Relaxed point defects in Hf2Y3Ge3 (P63/mcm)

Each is one defect in a periodic cell, named by the atoms that it adds and removes. Nearby atoms may have rearranged, and its site needn't be the most stable one. Unless it was free, the lattice is the bulk crystal's, which may come from another functional.

One Y vacancy (Ge18Hf12Y17), relaxed in r2SCAN:
47
Lattice="8.3415 0 -5.9115 -4.1708 7.224 -5.9115 4.1708 7.224 5.9115" pbc="T T T"
Ge -0.83 7.224 -7.53
Ge 6.698 2.869 -7.394
Y 5.231 5.461 -7.42
Y 2.099 7.224 -7.382
Y 5.231 8.987 -7.42
Ge 6.698 11.579 -7.394
Hf 4.184 2.415 -5.916
Hf -0.064 4.934 -5.907
Hf -0.064 9.514 -5.907
Hf 4.184 12.033 -5.916
Y 7.347 1.773 -4.436
Ge 1.638 2.896 -4.441
Ge 5.84 4.348 -4.435
Y 3.139 5.431 -4.439
Ge 0.86 7.224 -4.434
Y 6.247 7.224 -4.418
Ge 9.201 7.224 -4.442
Y 3.139 9.016 -4.439
Ge 5.84 10.1 -4.435
Ge 1.638 11.552 -4.441
Y 7.347 12.675 -4.436
Hf 4.175 2.424 -2.959
Hf 8.359 4.781 -2.951
Hf -0.049 4.931 -2.96
Hf -0.049 9.517 -2.96
Hf 8.359 9.667 -2.951
Hf 4.175 12.024 -2.959
Y 1.041 1.769 -1.452
Ge 6.691 2.857 -1.462
Ge 2.504 4.346 -1.493
Y 5.201 5.419 -1.475
Y 2.137 7.224 -1.47
Ge 7.479 7.224 -1.479
Y 10.428 7.224 -1.49
Y 5.201 9.029 -1.475
Ge 2.504 10.102 -1.493
Ge 6.691 11.591 -1.462
Y 1.041 12.679 -1.452
Ge -0.801 7.224 -1.332
Hf 0.026 4.768 0.004
Hf 0.026 9.68 0.004
Ge 1.673 2.821 1.489
Y 3.141 5.421 1.486
Y 6.228 7.224 1.463
Ge 9.209 7.224 1.48
Y 3.141 9.026 1.486
Ge 1.673 11.627 1.489

One Hf vacancy (Ge18Hf11Y18), relaxed in r2SCAN:
47
Lattice="8.3415 0 -5.9115 -4.1708 7.224 -5.9115 4.1708 7.224 5.9115" pbc="T T T"
Ge 6.623 2.834 -7.463
Y 5.262 5.413 -7.355
Ge -0.865 7.224 -7.383
Y 2.115 7.225 -7.396
Y 5.193 9.009 -7.397
Ge 6.682 11.57 -7.402
Hf 4.185 2.416 -5.912
Hf 0 4.816 -5.894
Y 7.318 1.851 -4.468
Y 6.285 7.185 -4.468
Ge 1.662 2.876 -4.421
Ge 5.766 4.319 -4.36
Y 3.137 5.446 -4.426
Y -2.114 7.217 -4.426
Ge 0.849 7.225 -4.421
Ge 9.199 7.295 -4.36
Y 3.142 9.003 -4.427
Ge 5.824 10.087 -4.44
Ge 1.653 11.585 -4.44
Y 7.315 12.667 -4.427
Hf 8.342 4.816 -3.057
Hf 4.171 2.39 -2.956
Hf 0.015 9.641 -2.956
Hf 8.326 9.641 -2.956
Hf 4.171 12.04 -2.956
Hf 0 4.816 -2.854
Ge 2.575 4.319 -1.552
Ge -0.857 7.295 -1.552
Ge 6.679 2.876 -1.491
Y 5.205 5.446 -1.485
Ge 7.493 7.225 -1.491
Y 10.456 7.217 -1.485
Y 5.2 9.003 -1.485
Ge 2.518 10.087 -1.472
Ge 6.688 11.585 -1.472
Y 1.027 12.667 -1.485
Y 1.023 1.851 -1.444
Y 2.056 7.185 -1.444
Hf 4.156 2.416 0
Hf 8.342 4.816 -0.018
Hf 0 9.615 0
Y 3.079 5.413 1.444
Y 6.226 7.225 1.485
Ge 9.206 7.224 1.472
Y 3.148 9.009 1.485
Ge 1.66 11.57 1.491
Ge 1.718 2.834 1.552

One Ge vacancy (Ge17Hf12Y18), relaxed in r2SCAN:
47
Lattice="8.3415 0 -5.9115 -4.1708 7.224 -5.9115 4.1708 7.224 5.9115" pbc="T T T"
Y 2.084 7.224 -7.452
Ge 6.684 2.862 -7.373
Y 5.202 5.441 -7.401
Y 5.202 9.007 -7.401
Ge 6.684 11.586 -7.373
Ge -0.825 7.224 -7.325
Y 6.228 7.224 -4.452
Y 7.339 1.779 -4.443
Ge 1.668 2.85 -4.429
Ge 5.811 4.357 -4.446
Y 3.105 5.424 -4.441
Y -1.905 7.224 -4.434
Ge 9.187 7.224 -4.411
Y 3.105 9.024 -4.441
Ge 5.811 10.091 -4.446
Ge 1.668 11.598 -4.429
Y 7.339 12.669 -4.443
Hf 4.181 2.41 -2.969
Hf 8.345 4.795 -2.957
Hf 8.345 9.653 -2.957
Hf 4.181 12.038 -2.969
Hf 0.004 4.756 -2.921
Hf 0.004 9.692 -2.921
Y 1.04 1.771 -1.458
Ge 6.68 2.872 -1.478
Ge 2.504 4.362 -1.501
Y 5.192 5.453 -1.494
Ge -0.836 7.224 -1.523
Ge 7.474 7.224 -1.499
Y 10.428 7.224 -1.475
Y 5.192 8.995 -1.494
Ge 2.504 10.086 -1.501
Ge 6.68 11.576 -1.478
Y 1.04 12.677 -1.458
Y 2.082 7.224 -1.417
Hf 4.179 2.487 -0.036
Hf 0.016 4.8 0.012
Hf 8.333 4.817 -0.006
Hf 0.016 9.648 0.012
Hf 8.333 9.631 -0.006
Hf 4.179 11.961 -0.036
Ge 1.686 2.86 1.481
Y 3.142 5.451 1.491
Y 6.251 7.224 1.488
Ge 9.222 7.224 1.453
Y 3.142 8.997 1.491
Ge 1.686 11.588 1.481
